Relaxed surfaces of Ta2TeSe3 (P63/mmc)

Miller indices refer to the conventional cell with roughly a = 7.0 Å, c = 13.6 Å. A slab's termination, or an adsorbate's site, needn't be the most stable one. Unless it was free, the lattice is the bulk crystal's, which may come from another functional.

A (0001) slab with H added as an adsorbate (1 H, 24 Se, 16 Ta and 8 Te atoms, net moment 0.1 μB), relaxed in r2SCAN with the first 24 atoms held:
49
Lattice="7.0951 0 0 0 12.2239 0 0 0 25.3162" pbc="T T F"
Te 0 4.085 6.206
Te 3.548 10.197 6.206
Se 1.744 1.022 6.32
Se 5.351 1.022 6.32
Se 3.548 4.107 6.284
Se 1.804 7.134 6.32
Se 5.292 7.134 6.32
Se 0 10.219 6.284
Ta 3.548 0.158 7.978
Ta 1.926 3.016 7.978
Ta 5.169 3.016 7.978
Ta 3.548 6.095 7.974
Ta 0 6.27 7.978
Ta 1.622 9.128 7.978
Ta 5.473 9.128 7.978
Ta 0 12.207 7.974
Se 1.741 1.02 9.628
Se 5.354 1.02 9.628
Se 1.807 7.132 9.628
Se 5.288 7.132 9.628
Te 0 4.085 9.742
Se 3.548 4.111 9.663
Se 0 10.223 9.663
Te 3.548 10.197 9.742
Te 3.548 2.033 13.047
Se 0 1.997 13.147
Se 3.548 8.114 13.133
Se 1.816 5.085 13.152
Se 5.279 5.085 13.152
Te 0 8.142 13.153
Se 1.75 11.236 13.15
Se 5.346 11.236 13.15
Ta 1.634 3.096 14.815
Ta 5.461 3.096 14.815
Ta 0 5.848 14.81
Ta 3.548 6.117 14.812
Ta 1.994 9.293 14.813
Ta 5.101 9.293 14.813
Ta 3.548 12.084 14.816
Ta 0 12.222 14.819
Te 0 8.142 16.386
Se 0 1.998 16.497
Se 1.812 5.083 16.488
Se 5.283 5.083 16.488
Se 3.548 8.122 16.514
Se 1.756 11.234 16.497
Se 5.339 11.234 16.497
Te 3.548 2.033 16.594
H 0 8.141 18.067

A (0001) slab with H added as an adsorbate (1 H, 24 Se, 16 Ta and 8 Te atoms, net moment 0.7 μB), relaxed in r2SCAN with the first 24 atoms held:
49
Lattice="7.0951 0 0 0 12.2239 0 0 0 25.3162" pbc="T T F"
Te 0 4.085 6.206
Te 3.548 10.197 6.206
Se 1.744 1.022 6.32
Se 5.351 1.022 6.32
Se 3.548 4.107 6.284
Se 1.804 7.134 6.32
Se 5.292 7.134 6.32
Se 0 10.219 6.284
Ta 3.548 0.158 7.978
Ta 1.926 3.016 7.978
Ta 5.169 3.016 7.978
Ta 3.548 6.095 7.974
Ta 0 6.27 7.978
Ta 1.622 9.128 7.978
Ta 5.473 9.128 7.978
Ta 0 12.207 7.974
Se 1.741 1.02 9.628
Se 5.354 1.02 9.628
Se 1.807 7.132 9.628
Se 5.288 7.132 9.628
Te 0 4.085 9.742
Se 3.548 4.111 9.663
Se 0 10.223 9.663
Te 3.548 10.197 9.742
Te 3.52 2.042 13.041
Se 7.068 2.008 13.132
Se 3.521 8.114 13.14
Te 7.07 8.138 13.069
Se 1.713 11.201 13.142
Se 5.33 11.199 13.144
Se 1.77 5.125 13.194
Se 5.27 5.123 13.193
Ta 1.593 3.122 14.808
Ta 5.447 3.12 14.808
Ta 3.521 6.153 14.843
Ta 1.907 9.213 14.811
Ta 5.136 9.211 14.812
Ta 3.522 12.055 14.784
Ta 7.069 12.221 14.796
Ta 7.067 5.998 14.875
Se 7.068 1.996 16.487
Se 1.816 5.055 16.499
Se 5.225 5.053 16.499
Se 3.522 8.142 16.522
Se 1.729 11.226 16.465
Se 5.314 11.225 16.465
Te 3.52 2.014 16.561
H 7.061 6.44 16.681
Te 7.07 8.34 16.668

A (0001) slab with H added as an adsorbate (1 H, 24 Se, 16 Ta and 8 Te atoms), relaxed in r2SCAN with the first 24 atoms held:
49
Lattice="7.0951 0 0 0 12.2239 0 0 0 25.3162" pbc="T T F"
Te 0 4.085 6.206
Te 3.548 10.197 6.206
Se 1.744 1.022 6.32
Se 5.351 1.022 6.32
Se 3.548 4.107 6.284
Se 1.804 7.134 6.32
Se 5.292 7.134 6.32
Se 0 10.219 6.284
Ta 3.548 0.158 7.978
Ta 1.926 3.016 7.978
Ta 5.169 3.016 7.978
Ta 3.548 6.095 7.974
Ta 0 6.27 7.978
Ta 1.622 9.128 7.978
Ta 5.473 9.128 7.978
Ta 0 12.207 7.974
Se 1.741 1.02 9.628
Se 5.354 1.02 9.628
Se 1.807 7.132 9.628
Se 5.288 7.132 9.628
Te 0 4.085 9.742
Se 3.548 4.111 9.663
Se 0 10.223 9.663
Te 3.548 10.197 9.742
Te 3.558 2.058 12.973
Te 0.015 8.115 13.001
Se 0.03 2.042 13.133
Se 1.819 5.069 13.136
Se 3.609 8.095 13.144
Se 5.364 11.18 13.144
Se 5.326 5.083 13.229
Se 1.781 11.214 13.368
Ta 3.742 0.034 14.822
Ta 6.944 0.127 14.825
Ta 5.434 2.997 14.825
Ta 1.697 3.106 14.819
Ta 0.103 5.979 14.821
Ta 3.51 6.096 14.829
Ta 1.91 9.023 14.807
Ta 5.258 9.209 14.811
Se 1.794 11.217 16.274
Se 5.331 5.083 16.429
Se 0.03 2.047 16.528
Se 1.814 5.064 16.519
Se 3.609 8.106 16.504
Se 5.365 11.179 16.514
Te 0.019 8.118 16.638
Te 3.565 2.063 16.685
H 1.794 11.211 17.76

A (0001) slab with H added as an adsorbate (1 H, 24 Se, 16 Ta and 8 Te atoms, net moment 0.9 μB), relaxed in r2SCAN with the first 24 atoms held:
49
Lattice="7.0951 0 0 0 12.2239 0 0 0 25.3162" pbc="T T F"
Te 0 4.085 6.206
Te 3.548 10.197 6.206
Se 1.744 1.022 6.32
Se 5.351 1.022 6.32
Se 3.548 4.107 6.284
Se 1.804 7.134 6.32
Se 5.292 7.134 6.32
Se 0 10.219 6.284
Ta 3.548 0.158 7.978
Ta 1.926 3.016 7.978
Ta 5.169 3.016 7.978
Ta 3.548 6.095 7.974
Ta 0 6.27 7.978
Ta 1.622 9.128 7.978
Ta 5.473 9.128 7.978
Ta 0 12.207 7.974
Se 1.741 1.02 9.628
Se 5.354 1.02 9.628
Se 1.807 7.132 9.628
Se 5.288 7.132 9.628
Te 0 4.085 9.742
Se 3.548 4.111 9.663
Se 0 10.223 9.663
Te 3.548 10.197 9.742
Te 7.065 8.156 13.022
Te 3.556 2.012 13.081
Se 3.574 8.128 13.126
Se 0.006 1.987 13.169
Se 1.808 5.045 13.173
Se 5.302 5.119 13.237
Se 1.749 11.162 13.221
Se 5.354 11.185 13.195
Ta 1.636 3.081 14.847
Ta 5.469 3.095 14.847
Ta 3.563 12.048 14.848
Ta 0.076 6.039 14.852
Ta 3.491 6.183 14.856
H 1.775 7.129 14.856
Ta 1.906 9.099 14.852
Ta 5.183 9.188 14.85
Ta 7.091 12.216 14.853
Se 0.006 1.99 16.536
Se 1.804 5.041 16.535
Se 5.304 5.115 16.47
Se 1.752 11.163 16.486
Se 5.351 11.186 16.512
Te 3.556 2.012 16.621
Se 3.574 8.132 16.586
Te 7.064 8.156 16.689

A (0001) slab with O2H added as an adsorbate (1 H, 2 O, 24 Se, 16 Ta and 8 Te atoms, net moment 0.2 μB), relaxed in r2SCAN with the first 24 atoms held:
51
Lattice="7.0951 0 0 0 12.2239 0 0 0 25.3162" pbc="T T F"
Te 0 4.085 6.206
Te 3.548 10.197 6.206
Se 1.744 1.022 6.32
Se 5.351 1.022 6.32
Se 3.548 4.107 6.284
Se 1.804 7.134 6.32
Se 5.292 7.134 6.32
Se 0 10.219 6.284
Ta 3.548 0.158 7.978
Ta 1.926 3.016 7.978
Ta 5.169 3.016 7.978
Ta 3.548 6.095 7.974
Ta 0 6.27 7.978
Ta 1.622 9.128 7.978
Ta 5.473 9.128 7.978
Ta 0 12.207 7.974
Se 1.741 1.02 9.628
Se 5.354 1.02 9.628
Se 1.807 7.132 9.628
Se 5.288 7.132 9.628
Te 0 4.085 9.742
Se 3.548 4.111 9.663
Se 0 10.223 9.663
Te 3.548 10.197 9.742
Te 7.085 8.146 13.024
Se 7.085 1.99 13.109
Se 1.787 5.137 13.121
Se 5.288 5.134 13.119
Se 3.538 8.106 13.129
Se 1.714 11.187 13.127
Se 5.361 11.186 13.127
Te 3.54 2.03 13.152
Ta 7.084 -0.001 14.798
Ta 1.525 3.208 14.782
Ta 5.551 3.21 14.787
Ta 7.083 5.979 14.794
Ta 3.54 6.106 14.801
Ta 1.899 9.198 14.798
Ta 5.176 9.196 14.799
Ta 3.537 11.92 14.777
Te 3.532 2.01 16.252
Se 7.086 2.007 16.492
Se 1.78 5.128 16.477
Se 5.294 5.126 16.481
Se 3.538 8.105 16.479
Se 1.725 11.189 16.469
Se 5.349 11.19 16.47
Te 7.085 8.144 16.582
O 3.482 1.801 18.283
O 3.41 3.103 18.892
H 2.466 3.158 19.102

A (0001) slab (24 Se, 16 Ta and 8 Te atoms), relaxed in r2SCAN with the first 24 atoms held:
48
Lattice="7.0951 0 0 0 12.2239 0 0 0 25.3162" pbc="T T F"
Te 0 4.085 6.206
Te 3.548 10.197 6.206
Se 1.744 1.022 6.32
Se 5.351 1.022 6.32
Se 3.548 4.107 6.284
Se 1.804 7.134 6.32
Se 5.292 7.134 6.32
Se 0 10.219 6.284
Ta 3.548 0.158 7.978
Ta 1.926 3.016 7.978
Ta 5.169 3.016 7.978
Ta 3.548 6.095 7.974
Ta 0 6.27 7.978
Ta 1.622 9.128 7.978
Ta 5.473 9.128 7.978
Ta 0 12.207 7.974
Se 1.741 1.02 9.628
Se 5.354 1.02 9.628
Se 1.807 7.132 9.628
Se 5.288 7.132 9.628
Te 0 4.085 9.742
Se 3.548 4.111 9.663
Se 0 10.223 9.663
Te 3.548 10.197 9.742
Se 0.003 2.016 13.129
Te 3.551 2.038 13.054
Te 0.003 8.149 13.056
Se 3.551 8.126 13.132
Se 1.811 5.103 13.168
Se 5.291 5.103 13.168
Se 1.743 11.214 13.167
Se 5.357 11.214 13.166
Ta 0.001 0.032 14.819
Ta 1.624 3.104 14.817
Ta 5.477 3.103 14.817
Ta 0.003 5.962 14.817
Ta 3.551 6.14 14.821
Ta 1.93 9.221 14.817
Ta 5.171 9.221 14.817
Ta 3.551 12.078 14.817
Se 0.003 2.018 16.516
Se 1.809 5.102 16.473
Se 5.293 5.102 16.474
Se 3.551 8.129 16.511
Se 1.745 11.214 16.473
Se 5.355 11.214 16.474
Te 3.551 2.037 16.591
Te 0.003 8.15 16.587
